Relaxed structures: Pnma La2TiO5(001) on F-43m ZnSe(110)

1 cell of La2TiO5(001) on 2 of ZnSe(110), with [010] along [1-10]; the film is strained by +2.7% and +1.8% in the plane and −2.4% along its normal. The learned potential PET-MAD placed the film on the substrate, for up to three pairs of terminations. DFT then relaxed up to 6 Å on each side of the interface, with the rest of the substrate held and the rest of the film rigid, and the same atoms of each slab alone.

The interface (16 La, 40 O, 20 Se, 8 Ti and 20 Zn atoms), relaxed in r2SCAN+rVV10:
104
Lattice="3.9914 0 0 0 11.2894 0 0 0 53.76" pbc="T T F"
Se 3.988 4.357 6.506
Se 3.988 10.001 6.506
Zn 1.991 3.236 7.139
Zn 1.991 8.88 7.139
Zn 0.001 5.633 8.575
Zn 0.001 11.277 8.575
Se 1.995 1.408 8.677
Se 1.995 7.052 8.677
Se 0.001 4.252 10.631
Se 0.001 9.897 10.631
Zn 1.997 2.833 10.675
Zn 1.997 8.478 10.675
Zn 0 0 12.645
Se 1.996 1.411 12.645
Zn 0 5.645 12.645
Se 1.996 7.056 12.645
Zn 1.996 2.822 14.64
Se 0 4.234 14.64
Zn 1.996 8.467 14.64
Se 0 9.878 14.64
Zn 0 0 16.636
Se 1.996 1.411 16.636
Zn 0 5.645 16.636
Se 1.996 7.056 16.636
Zn 1.996 2.822 18.632
Se 0 4.234 18.632
Zn 1.996 8.467 18.632
Se 0 9.878 18.632
Se 2.002 1.35 20.608
Zn 0.007 5.687 20.6
Se 2.003 7.093 20.626
Zn 0.007 11.229 20.664
Zn 2.009 2.85 22.515
Se 0.014 4.221 22.512
Zn 2.007 8.402 22.673
Se 0.011 9.897 22.758
Zn 0.016 0.444 24.479
Zn 0.019 5.485 24.587
Se 2.014 6.841 24.61
Se 2.011 1.851 24.707
O 0.02 10.761 26.133
O 0.007 4.491 26.379
La 2.015 9.364 26.429
Ti 2.054 4.322 26.893
O 0.028 8.182 27.06
La 0.019 1.129 27.88
O 2.024 2.863 27.854
O 2.033 5.489 28.248
O 2.008 11.15 28.173
La 0.048 6.955 28.831
O 2.055 8.339 29.366
Ti 2.144 10.107 29.74
O 0.003 10.549 29.757
O 0.021 2.29 30.018
La 2.017 3.694 30.363
O 0.021 5.243 30.703
O 2.014 10.51 31.518
La 0.018 0.744 31.838
O 2.014 2.151 32.25
O 2.013 5.146 32.514
Ti 0.02 5.619 32.557
O 0.018 7.306 33.111
La 2.014 8.939 33.479
O 0.018 10.255 33.641
O 0.018 4.609 34.147
La 2.014 3.292 34.309
O 0.018 1.662 34.68
Ti 0.021 11.265 35.233
O 2.013 10.791 35.278
O 2.016 7.802 35.539
La 0.019 6.388 35.948
O 2.014 4.868 36.267
O 0.018 10.923 37.073
La 2.015 9.397 37.39
O 0.018 7.989 37.799
Ti 2.013 4.519 38.105
O 0.018 4.993 38.062
O 2.014 2.83 38.654
La 0.02 1.198 39.037
O 2.014 11.173 39.198
O 2.014 5.525 39.701
La 0.019 6.844 39.859
O 2.013 8.475 40.24
Ti 2.011 10.162 40.79
O 0.019 10.635 40.831
O 0.016 2.34 41.101
La 2.014 3.754 41.509
O 0.018 5.275 41.826
O 2.018 10.515 42.635
La 0.025 0.774 42.944
O 2.015 2.176 43.319
O 1.991 5.202 43.583
Ti 0.151 5.668 43.614
O 0.058 7.405 44.076
La 2.038 8.812 44.67
O 0.034 10.311 44.973
O 0.008 4.668 45.208
La 2.013 3.352 45.479
O 0.014 1.721 45.621
Ti 3.922 0.133 46.359
O 2.04 7.637 46.508
O 2.117 11.27 46.788
La 0.002 6.182 46.997
O 2.017 4.878 47.269

The strained slab of Pnma La2TiO5(001) alone (16 La, 40 O and 8 Ti atoms), relaxed in r2SCAN+rVV10:
64
Lattice="3.9914 0 0 0 11.2894 0 0 0 34.56" pbc="T T F"
O 0.034 10.86 6.744
La 2.017 9.54 7.019
O 3.946 4.491 7.153
O 0.051 8.086 7.423
Ti 2.13 4.345 7.578
O 2.038 2.765 8.34
La 0.031 1.131 8.487
O 2.019 11.137 8.788
O 2.044 5.451 8.975
La 0.055 6.934 9.29
O 2.068 8.355 9.806
Ti 2.163 10.085 10.338
O 0.015 10.509 10.36
O 0.029 2.293 10.641
La 2.022 3.699 11.002
O 0.03 5.259 11.305
O 2.024 10.486 12.124
La 0.028 0.721 12.444
O 2.024 2.128 12.855
O 2.023 5.123 13.12
Ti 0.03 5.596 13.163
O 0.029 7.283 13.717
La 2.024 8.916 14.085
O 0.028 10.232 14.247
O 0.028 4.586 14.752
La 2.024 3.269 14.915
O 0.028 1.639 15.285
Ti 0.031 11.242 15.839
O 2.023 10.768 15.883
O 2.026 7.779 16.145
La 0.029 6.365 16.554
O 2.024 4.845 16.873
O 0.028 10.899 17.679
La 2.025 9.374 17.996
O 0.028 7.966 18.404
Ti 2.023 4.496 18.711
O 0.028 4.97 18.668
O 2.024 2.807 19.259
La 0.03 1.175 19.643
O 2.024 11.15 19.803
O 2.024 5.502 20.307
La 0.029 6.821 20.464
O 2.023 8.452 20.846
Ti 2.021 10.139 21.396
O 0.029 10.612 21.436
O 0.026 2.316 21.706
La 2.024 3.731 22.115
O 0.028 5.252 22.432
O 2.028 10.492 23.241
La 0.035 0.751 23.55
O 2.025 2.153 23.925
O 2.001 5.179 24.189
Ti 0.161 5.645 24.22
O 0.068 7.382 24.682
La 2.048 8.789 25.276
O 0.044 10.288 25.578
O 0.018 4.644 25.814
La 2.023 3.329 26.084
O 0.024 1.698 26.227
Ti 3.932 0.11 26.964
O 2.05 7.614 27.114
O 2.127 11.247 27.393
La 0.012 6.159 27.603
O 2.027 4.855 27.875

The interface (16 La, 40 O, 20 Se, 8 Ti and 20 Zn atoms), relaxed in r2SCAN+rVV10:
104
Lattice="3.9914 0 0 0 11.2894 0 0 0 56" pbc="T T F"
Se 3.988 4.357 6.573
Se 3.988 10.001 6.573
Zn 1.991 3.236 7.205
Zn 1.991 8.88 7.205
Zn 0.001 5.633 8.642
Zn 0.001 11.277 8.642
Se 1.995 1.408 8.743
Se 1.995 7.052 8.743
Zn 1.997 2.833 10.741
Se 0.001 4.252 10.698
Zn 1.997 8.478 10.741
Se 0.001 9.897 10.698
Zn 0 0 12.711
Se 1.996 1.411 12.711
Zn 0 5.645 12.711
Se 1.996 7.056 12.711
Zn 1.996 2.822 14.707
Se 0 4.234 14.707
Zn 1.996 8.467 14.707
Se 0 9.878 14.707
Zn 0 0 16.703
Se 1.996 1.411 16.703
Zn 0 5.645 16.703
Se 1.996 7.056 16.703
Zn 1.996 2.822 18.698
Se 0 4.234 18.698
Zn 1.996 8.467 18.698
Se 0 9.878 18.698
Zn 3.982 5.716 20.617
Se 1.995 1.339 20.676
Se 1.987 7.131 20.722
Zn 3.991 11.217 20.77
Se 3.975 4.122 22.452
Zn 1.977 2.715 22.686
Zn 1.997 8.539 22.752
Se 3.989 9.986 22.931
Zn 0.021 5.819 24.041
Se 2.015 6.916 24.658
Zn 3.943 0.546 24.868
Se 1.949 1.865 24.9
La 1.912 9.485 26.474
O 3.912 10.714 26.466
O 1.872 8.243 28.102
O 1.922 11.234 28.173
Ti 3.888 0.154 28.386
O 3.906 1.802 29.051
La 1.906 3.428 29.365
O 3.899 4.646 29.488
O 3.91 10.376 29.844
La 1.915 8.879 30.232
O 3.914 7.556 30.847
Ti 3.937 5.762 31.014
O 1.898 5.305 31.053
O 1.907 2.278 31.328
La 3.904 0.841 31.714
O 1.907 10.634 32.032
O 3.901 5.365 32.831
La 1.905 3.842 33.151
O 3.902 2.435 33.563
O 3.9 10.729 33.828
Ti 1.907 10.256 33.871
O 1.906 8.569 34.424
La 3.901 6.936 34.792
O 1.905 5.62 34.954
O 1.905 11.265 35.46
La 3.901 1.294 35.622
O 1.905 2.924 35.993
Ti 1.908 4.61 36.547
O 3.901 5.084 36.591
O 3.904 8.073 36.852
La 1.906 9.487 37.261
O 3.902 11.007 37.58
O 1.906 4.952 38.386
La 3.903 6.478 38.703
O 1.906 7.886 39.112
Ti 3.9 0.066 39.418
O 1.905 10.882 39.375
O 3.901 1.755 39.967
La 1.908 3.388 40.35
O 3.902 4.702 40.511
O 3.901 10.35 41.014
La 1.907 9.031 41.172
O 3.901 7.4 41.553
O 1.906 5.24 42.144
Ti 3.898 5.713 42.103
O 1.904 2.246 42.414
La 3.901 0.832 42.822
O 1.905 10.6 43.139
O 3.902 5.329 43.932
La 1.905 3.859 44.252
O 3.901 2.391 44.666
O 3.9 10.677 44.917
Ti 1.917 10.211 44.97
O 1.906 8.442 45.206
La 3.9 7.094 45.863
O 1.908 5.59 46.123
O 1.905 0.025 46.49
La 3.902 1.24 46.623
O 1.907 2.867 46.993
Ti 1.901 4.531 47.6
O 3.908 4.78 47.784
O 3.884 7.676 48.015
O 1.907 5.249 49.455
La 3.905 6.3 49.569

The strained slab of Pnma La2TiO5(001) alone (16 La, 40 O and 8 Ti atoms), relaxed in r2SCAN+rVV10:
64
Lattice="3.9914 0 0 0 11.2894 0 0 0 38.4" pbc="T T F"
La 1.903 9.602 7.652
O 3.899 10.717 7.736
O 1.903 8.216 9.172
O 1.904 11.143 9.432
Ti 3.898 0.103 9.583
O 3.896 1.784 10.185
La 1.899 3.374 10.61
O 3.893 4.605 10.696
O 3.899 10.316 11.057
La 1.905 8.845 11.342
O 3.905 7.497 11.999
Ti 3.918 5.714 12.223
O 1.894 5.241 12.273
O 1.9 2.203 12.544
La 3.896 0.757 12.94
O 1.9 10.561 13.243
O 3.895 5.309 14.046
La 1.899 3.785 14.366
O 3.895 2.378 14.778
O 3.894 10.672 15.042
Ti 1.901 10.199 15.085
O 1.9 8.512 15.639
La 3.895 6.879 16.007
O 1.899 5.563 16.169
O 1.899 11.209 16.675
La 3.895 1.237 16.837
O 1.899 2.867 17.207
Ti 1.902 4.553 17.761
O 3.895 5.027 17.806
O 3.898 8.017 18.067
La 1.9 9.43 18.476
O 3.895 10.95 18.795
O 1.899 4.896 19.601
La 3.896 6.421 19.918
O 1.899 7.829 20.326
Ti 3.894 0.009 20.633
O 1.899 10.826 20.59
O 3.895 1.699 21.182
La 1.901 3.331 21.565
O 3.896 4.645 21.726
O 3.895 10.293 22.229
La 1.901 8.975 22.387
O 3.895 7.344 22.768
Ti 3.892 5.656 23.318
O 1.9 5.183 23.359
O 1.897 2.189 23.628
La 3.895 0.775 24.037
O 1.899 10.543 24.354
O 3.896 5.273 25.147
La 1.899 3.802 25.467
O 3.895 2.334 25.881
O 3.894 10.62 26.132
Ti 1.911 10.155 26.185
O 1.9 8.385 26.421
La 3.894 7.037 27.078
O 1.902 5.533 27.338
O 1.899 11.258 27.705
La 3.896 1.183 27.838
O 1.901 2.81 28.208
Ti 1.895 4.474 28.815
O 3.902 4.724 28.999
O 3.878 7.619 29.23
O 1.901 5.192 30.67
La 3.899 6.243 30.784

The interface (16 La, 40 O, 20 Se, 8 Ti and 20 Zn atoms), relaxed in r2SCAN+rVV10:
104
Lattice="3.9914 0 0 0 11.2894 0 0 0 57.6" pbc="T T F"
Se 3.988 4.357 6.875
Se 3.988 10.001 6.875
Zn 1.991 3.236 7.507
Zn 1.991 8.88 7.507
Zn 0.001 5.633 8.943
Zn 0.001 11.277 8.943
Se 1.995 1.408 9.045
Se 1.995 7.052 9.045
Zn 1.997 2.833 11.043
Se 0.001 4.252 10.999
Zn 1.997 8.478 11.043
Se 0.001 9.897 10.999
Zn 0 0 13.013
Se 1.996 1.411 13.013
Zn 0 5.645 13.013
Se 1.996 7.056 13.013
Zn 1.996 2.822 15.009
Se 0 4.234 15.009
Zn 1.996 8.467 15.009
Se 0 9.878 15.009
Zn 0 0 17.004
Se 1.996 1.411 17.004
Zn 0 5.645 17.004
Se 1.996 7.056 17.004
Zn 1.996 2.822 19
Se 0 4.234 19
Zn 1.996 8.467 19
Se 0 9.878 19
Zn 3.988 0.073 20.914
Se 1.993 1.485 21.021
Se 1.993 6.998 20.981
Zn 3.988 5.579 21.069
Se 3.984 9.798 22.773
Zn 1.99 2.944 23.008
Zn 1.988 8.381 22.982
Se 3.986 4.366 23.22
Zn 3.983 0.239 24.33
Se 1.988 1.328 24.958
Se 1.985 7.572 25.213
Zn 3.981 6.268 25.294
O 3.977 5.028 26.733
La 1.982 3.825 26.787
O 3.974 2.482 27.552
O 1.976 3.39 29.205
Ti 3.99 2.716 29.302
O 3.986 1.109 30.11
La 1.986 10.716 30.291
O 3.983 9.501 30.393
O 3.973 3.837 30.907
La 1.978 5.04 31.12
O 3.97 6.604 31.543
Ti 3.961 8.363 31.897
O 1.989 8.844 31.957
O 1.985 0.551 32.27
La 3.979 1.959 32.619
O 1.982 3.516 32.938
O 3.98 8.717 33.752
La 1.984 10.241 34.072
O 3.981 0.359 34.483
O 3.98 3.354 34.748
Ti 1.986 3.827 34.791
O 1.985 5.514 35.345
La 3.98 7.147 35.713
O 1.984 8.463 35.875
O 1.984 2.817 36.38
La 3.981 1.5 36.542
O 1.984 11.159 36.913
O 3.98 8.999 37.511
Ti 1.987 9.473 37.467
O 3.983 6.01 37.773
La 1.985 4.596 38.182
O 3.981 3.076 38.501
O 1.985 9.13 39.307
La 3.982 7.605 39.624
O 1.985 6.197 40.032
Ti 3.979 2.727 40.339
O 1.985 3.201 40.296
O 3.98 1.038 40.887
La 1.987 10.695 41.271
O 3.981 9.381 41.431
O 3.981 3.733 41.934
La 1.986 5.051 42.092
O 3.98 6.683 42.474
Ti 3.977 8.37 43.024
O 1.985 8.843 43.064
O 1.983 0.547 43.334
La 3.981 1.962 43.743
O 1.984 3.483 44.06
O 3.98 8.682 44.875
La 1.985 10.238 45.209
O 3.98 0.371 45.56
O 3.978 3.338 45.847
Ti 1.999 3.841 45.914
O 1.99 5.595 46.21
La 3.981 7.178 46.706
O 1.985 8.392 46.897
O 1.985 2.71 47.425
La 3.982 1.489 47.537
O 1.983 11.101 47.725
Ti 1.981 9.507 48.547
O 3.98 8.872 48.569
O 1.986 9.741 50.309
O 1.966 7.048 50.397
La 3.976 8.057 50.758

The strained slab of Pnma La2TiO5(001) alone (16 La, 40 O and 8 Ti atoms), relaxed in r2SCAN+rVV10:
64
Lattice="3.9914 0 0 0 11.2894 0 0 0 38.4" pbc="T T F"
La 1.977 4.237 7.38
O 3.974 2.561 7.765
O 3.974 5.251 7.756
Ti 3.974 2.726 9.541
O 1.979 3.343 9.534
O 3.975 1.113 10.342
La 1.98 10.735 10.599
O 3.975 9.509 10.684
O 3.975 3.831 11.18
La 1.979 5.056 11.406
O 3.974 6.612 11.874
Ti 3.973 8.376 12.197
O 1.98 8.866 12.256
O 1.98 0.585 12.557
La 3.975 1.998 12.898
O 1.979 3.546 13.229
O 3.975 8.75 14.044
La 1.98 10.273 14.364
O 3.976 0.391 14.775
O 3.975 3.386 15.04
Ti 1.982 3.859 15.083
O 1.98 5.546 15.637
La 3.975 7.179 16.005
O 1.98 8.495 16.167
O 1.98 2.849 16.673
La 3.976 1.532 16.835
O 1.98 11.191 17.205
O 3.975 9.031 17.804
Ti 1.982 9.505 17.759
O 3.978 6.042 18.065
La 1.981 4.628 18.474
O 3.976 3.108 18.793
O 1.98 9.163 19.599
La 3.977 7.637 19.916
O 1.98 6.229 20.324
Ti 3.974 2.759 20.631
O 1.98 3.233 20.588
O 3.976 1.07 21.18
La 1.982 10.727 21.563
O 3.976 9.413 21.724
O 3.976 3.765 22.227
La 1.981 5.084 22.384
O 3.975 6.715 22.766
Ti 3.973 8.402 23.316
O 1.98 8.875 23.357
O 1.978 0.58 23.626
La 3.976 1.994 24.035
O 1.98 3.515 24.352
O 3.976 8.714 25.167
La 1.98 10.27 25.501
O 3.976 0.403 25.853
O 3.973 3.37 26.139
Ti 1.994 3.873 26.206
O 1.985 5.627 26.503
La 3.976 7.21 26.998
O 1.981 8.424 27.189
O 1.98 2.742 27.718
La 3.977 1.521 27.829
O 1.978 11.133 28.017
Ti 1.977 9.539 28.839
O 3.976 8.904 28.861
O 1.982 9.773 30.601
O 1.961 7.08 30.689
La 3.971 8.09 31.05
